Relaxed crystal structures

CsPbO(CO3) (P-6), relaxed in r2SCAN:
{"group": "P-6", "cell": {"a": 5.665, "c": 4.35}, "sites": [["Cs", "1a", 0, 0, 0], ["Pb", "1d", "1/3", "2/3", 0.5], ["C", "1f", "2/3", "1/3", 0.5], ["O", "1c", "1/3", "2/3", 0], ["O", "3k", 0.4147, 0.1442, 0.5]]}

CsPbO(CO3) (P-6), relaxed in r2SCAN:
{"group": "P-6", "cell": {"a": 5.562, "c": 8.984}, "sites": [["Cs", "2g", 0, 0, 0.2499], ["Pb", "1c", "1/3", "2/3", 0], ["Pb", "1d", "1/3", "2/3", 0.5], ["C", "1e", "2/3", "1/3", 0], ["C", "1f", "2/3", "1/3", 0.5], ["O", "2h", "1/3", "2/3", 0.2221], ["O", "3j", 0.4119, 0.1367, 0], ["O", "3k", 0.4004, 0.2198, 0.5]]}

CsPbO(CO3) (C2), relaxed in r2SCAN:
{"group": "C2", "cell": {"a": 11.427, "b": 9.607, "c": 6.098, "beta": 93.12}, "sites": [["Cs", "4c", 0.7801, 0.065, 0.4818], ["Pb", "2a", 0, -0.0765, 0], ["Pb", "2a", 0, 0.2546, 0], ["C", "4c", 0.8064, 0.7667, 0.0256], ["O", "4c", 0.9948, 0.0836, 0.2308], ["O", "4c", 0.8888, 0.7781, 0.184], ["O", "4c", 0.8254, 0.8307, 0.8436], ["O", "4c", 0.7154, 0.697, 0.0551]]}

CsPbO(CO3) (C2/m), relaxed in r2SCAN:
{"group": "C2/m", "cell": {"a": 9.2, "b": 5.848, "c": 10.062, "beta": 97.22}, "sites": [["Cs", "2a", 0, 0, 0], ["Cs", "2c", 0, 0, 0.5], ["Pb", "4i", 0.1245, 0.5, 0.2448], ["C", "4i", 0.8215, 0.5, 0.2652], ["O", "4i", 0.6844, 0.5, 0.2719], ["O", "8j", 0.8942, 0.3098, 0.2628], ["O", "4i", 0.0782, 0.5, 0.0246]]}

CsPbO(CO3) (C2/m), relaxed in r2SCAN:
{"group": "C2/m", "cell": {"a": 14.774, "b": 5.432, "c": 7.894, "beta": 123.83}, "sites": [["Cs", "4i", 0.0744, 0.5, 0.3563], ["Pb", "4i", 0.1759, 0, 0.095], ["C", "4i", 0.1643, 0, 0.7273], ["O", "4i", 0.1984, 0, 0.6125], ["O", "8j", 0.1475, 0.2041, 0.7941], ["O", "4g", 0, 0.1395, 0]]}

CsPbO(CO3) (Cm), relaxed in r2SCAN:
{"group": "Cm", "cell": {"a": 10.833, "b": 8.846, "c": 5.824, "beta": 117.93}, "sites": [["Cs", "4b", 0, 0.2439, 0], ["Pb", "2a", 0.1633, 0, 0.6388], ["Pb", "2a", 0.6517, 0, 0.6499], ["C", "2a", 0.3509, 0, 0.3861], ["C", "2a", 0.8303, 0, 0.3148], ["O", "2a", 0.2165, 0, 0.2811], ["O", "2a", 0.4158, 0, 0.2509], ["O", "2a", 0.4222, 0, 0.6371], ["O", "2a", 0.7076, 0, 0.1195], ["O", "2a", 0.8487, 0, 0.5497], ["O", "2a", 0.9383, 0, 0.2753], ["O", "4b", 0.1611, 0.2742, 0.6562]]}

CsPbO(CO3) (P1), relaxed in r2SCAN:
{"group": "P1", "cell": {"a": 6.765, "b": 3.851, "c": 10.139, "alpha": 97.02, "beta": 109.68, "gamma": 89.04}, "sites": [["Pb", "1a", 0.831, 0, 0], ["O", "1a", 0.1146, -0.07, -0.1206], ["C", "1a", 0.6393, 0.2665, 0.2245], ["O", "1a", 0.8239, 0.1405, 0.2489], ["O", "1a", 0.5645, 0.398, 0.1015], ["O", "1a", 0.5374, 0.2716, 0.3071], ["Cs", "1a", 0.2273, -0.2278, 0.3748], ["Pb", "1a", 0.2485, 0.4438, 0.9444], ["O", "1a", 0.0463, 0.4973, 0.0649], ["C", "1a", 0.3784, 0.384, 0.6893], ["O", "1a", 0.18, 0.3586, 0.6369], ["O", "1a", 0.4688, 0.4315, 0.8303], ["O", "1a", 0.5026, 0.3674, 0.6198], ["Cs", "1a", 0.8142, 0.8474, 0.5605]]}

CsPbO(CO3) (P1), relaxed in r2SCAN:
{"group": "P1", "cell": {"a": 6.928, "b": 3.507, "c": 9.802, "alpha": 90.89, "beta": 86.95, "gamma": 93.04}, "sites": [["Pb", "1a", 0, 0, 0], ["Pb", "1a", 0.4908, 0.3838, 0.0329], ["O", "1a", 0.1836, 0.5364, 0.9441], ["O", "1a", 0.8234, 0.4737, 0.071], ["O", "1a", 0.1241, 0.0451, 0.2149], ["C", "1a", 0.262, -0.0895, 0.2832], ["O", "1a", 0.4323, -0.1348, 0.2226], ["O", "1a", 0.2301, -0.1602, 0.4079], ["O", "1a", 0.9074, 0.986, 0.7826], ["C", "1a", 0.7271, -0.065, 0.7502], ["O", "1a", 0.5904, -0.1145, 0.8454], ["O", "1a", 0.6881, -0.0628, 0.626], ["Cs", "1a", 0.8109, 0.4526, 0.3853], ["Cs", "1a", 0.301, 0.3772, 0.6483]]}

CsPbO(CO3) (P1), relaxed in r2SCAN:
{"group": "P1", "cell": {"a": 6.709, "b": 3.779, "c": 9.567, "alpha": 91.44, "beta": 87.91, "gamma": 91.49}, "sites": [["Pb", "1a", 0, 0, 0], ["Pb", "1a", 0.4913, 0.4457, 0.9392], ["O", "1a", 0.2447, 0.0052, 0.8681], ["O", "1a", 0.864, 0.4989, 0.0461], ["O", "1a", 0.1105, 0.0275, 0.2188], ["C", "1a", 0.3023, 0.0209, 0.248], ["O", "1a", 0.438, 0.0223, 0.1499], ["O", "1a", 0.3439, 0.014, 0.3754], ["O", "1a", 0.7407, 0.992, 0.842], ["C", "1a", 0.7275, 0.1027, 0.7102], ["O", "1a", -0.1488, 0.0116, 0.616], ["O", "1a", 0.5804, 0.3018, 0.6906], ["Cs", "1a", 0.7209, 0.5207, 0.3628], ["Cs", "1a", 0.1972, 0.5385, 0.6027]]}

CsPbO(CO3) (P1), relaxed in r2SCAN:
{"group": "P1", "cell": {"a": 5.07, "b": 7.085, "c": 7.379, "alpha": 93.87, "beta": 70.43, "gamma": 91.44}, "sites": [["Pb", "1a", 0, 0, 0], ["Pb", "1a", -0.0076, 0.4955, -0.0082], ["O", "1a", 0.8984, 0.2995, 0.1819], ["O", "1a", 0.0879, 0.6749, 0.7874], ["O", "1a", 0.4559, 0.9413, 0.0893], ["O", "1a", 0.6133, 0.7001, 0.2029], ["C", "1a", 0.4138, 0.779, 0.1639], ["O", "1a", 0.1694, 0.7018, 0.2056], ["O", "1a", 0.8424, 0.2287, 0.7908], ["O", "1a", 0.4276, 0.1569, 0.7551], ["C", "1a", 0.5816, 0.268, 0.8197], ["O", "1a", 0.4868, 0.4268, 0.9133], ["Cs", "1a", 0.2912, 0.3309, 0.4057], ["Cs", "1a", 0.6932, 0.7763, 0.5963]]}

CsPbO(CO3) (Pm), relaxed in r2SCAN:
{"group": "Pm", "cell": {"a": 5.408, "b": 8.916, "c": 5.775, "beta": 117.88}, "sites": [["Cs", "2c", 0, 0.25, 0], ["Pb", "1a", 0.314, 0, 0.6314], ["Pb", "1b", 0.3236, 0.5, 0.6502], ["C", "1a", 0.6866, 0, 0.3761], ["C", "1b", 0.6699, 0.5, 0.322], ["O", "1a", 0.4173, 0, 0.2526], ["O", "1a", 0.8127, 0, 0.6283], ["O", "1a", 0.8321, 0, 0.2523], ["O", "1b", 0.4213, 0.5, 0.1322], ["O", "1b", 0.7162, 0.5, 0.5631], ["O", "1b", 0.8813, 0.5, 0.2754], ["O", "2c", 0.3285, 0.2769, 0.6642]]}

CsPbO(CO3) (P1), relaxed in r2SCAN+rVV10:
{"group": "P1", "cell": {"a": 6.724, "b": 3.793, "c": 10.065, "alpha": 97.53, "beta": 110.26, "gamma": 89.42}, "sites": [["Pb", "1a", 0.837, 0.068, 0], ["Pb", "1a", 0.2579, 0.5193, 0.9461], ["O", "1a", 0.1173, 1.0002, 0.8751], ["O", "1a", 0.0571, 0.5743, 0.0677], ["O", "1a", 0.5769, 0.4824, 0.1056], ["C", "1a", 0.6471, 0.337, 0.227], ["O", "1a", 0.8355, 0.2205, 0.2555], ["O", "1a", 0.5366, 0.3221, 0.3037], ["O", "1a", 0.4826, 0.5084, 0.8346], ["C", "1a", 0.3945, 0.4539, 0.6915], ["O", "1a", 0.1944, 0.4251, 0.6351], ["O", "1a", 0.5229, 0.4348, 0.6246], ["Cs", "1a", 0.2355, 0.835, 0.378], ["Cs", "1a", 0.8248, 0.9085, 0.5565]]}

CsPbO(CO3) (Cm), relaxed in r2SCAN+rVV10:
{"group": "Cm", "cell": {"a": 10.797, "b": 8.833, "c": 5.693, "beta": 118.35}, "sites": [["Cs", "4b", 0, 0.2435, 0], ["Pb", "2a", 0.1665, 0, 0.6471], ["Pb", "2a", 0.6529, 0, 0.6528], ["C", "2a", 0.3488, 0, 0.3776], ["C", "2a", 0.8306, 0, 0.3194], ["O", "2a", 0.2137, 0, 0.2698], ["O", "2a", 0.4135, 0, 0.2389], ["O", "2a", 0.4214, 0, 0.6353], ["O", "2a", 0.7047, 0, 0.1239], ["O", "2a", 0.8533, 0, 0.5627], ["O", "2a", 0.9359, 0, 0.2716], ["O", "4b", 0.1611, 0.2736, 0.6549]]}

CsPbO(CO3) (P1), relaxed in r2SCAN:
{"group": "P1", "cell": {"a": 6.593, "b": 3.793, "c": 9.892, "alpha": 90.29, "beta": 90.03, "gamma": 89.54}, "sites": [["Pb", "1a", 0, 0, 0], ["Pb", "1a", 0.4759, 0.4946, 0.8949], ["O", "1a", 0.2264, -0.0075, 0.8577], ["O", "1a", 0.8563, 0.5012, -0.01], ["O", "1a", 0.2527, 0.0325, 0.1598], ["C", "1a", 0.1245, 0.0205, 0.2614], ["O", "1a", -0.0676, -0.0001, 0.2264], ["O", "1a", 0.1818, 0.027, 0.3816], ["O", "1a", 0.6898, 0.9891, 0.7862], ["C", "1a", 0.6309, 0.1123, 0.6681], ["O", "1a", 0.71, 0.0117, 0.5592], ["O", "1a", 0.4906, 0.3557, 0.6694], ["Cs", "1a", 0.5741, 0.5193, 0.3364], ["Cs", "1a", 0.061, 0.533, 0.6129]]}

CsPbO(CO3) (Cm), relaxed in r2SCAN:
{"group": "Cm", "cell": {"a": 10.527, "b": 8.596, "c": 6.371, "beta": 114.36}, "sites": [["Cs", "4b", 0, 0.247, 0], ["Pb", "2a", 0.1553, 0, 0.6204], ["Pb", "2a", 0.647, 0, 0.5887], ["C", "2a", 0.3515, 0, 0.3986], ["C", "2a", 0.8476, 0, 0.3981], ["O", "2a", 0.2178, 0, 0.2986], ["O", "2a", 0.4143, 0, 0.6203], ["O", "2a", 0.4256, 0, 0.2795], ["O", "2a", 0.7141, 0, 0.2792], ["O", "2a", 0.8954, 0, 0.6199], ["O", "2a", 0.9316, 0, 0.2985], ["O", "4b", 0.1664, 0.273, 0.6655]]}

CsPbO(CO3) (Cm), relaxed in r2SCAN+rVV10:
{"group": "Cm", "cell": {"a": 10.483, "b": 8.595, "c": 6.196, "beta": 114.94}, "sites": [["Cs", "4b", 0, 0.2468, 0], ["Pb", "2a", 0.1564, 0, 0.6255], ["Pb", "2a", 0.6474, 0, 0.5902], ["C", "2a", 0.3496, 0, 0.3923], ["C", "2a", 0.8459, 0, 0.3905], ["O", "2a", 0.2147, 0, 0.2903], ["O", "2a", 0.4146, 0, 0.6214], ["O", "2a", 0.4227, 0, 0.2689], ["O", "2a", 0.7113, 0, 0.2672], ["O", "2a", 0.895, 0, 0.6198], ["O", "2a", 0.9303, 0, 0.2893], ["O", "4b", 0.1652, 0.2717, 0.6608]]}
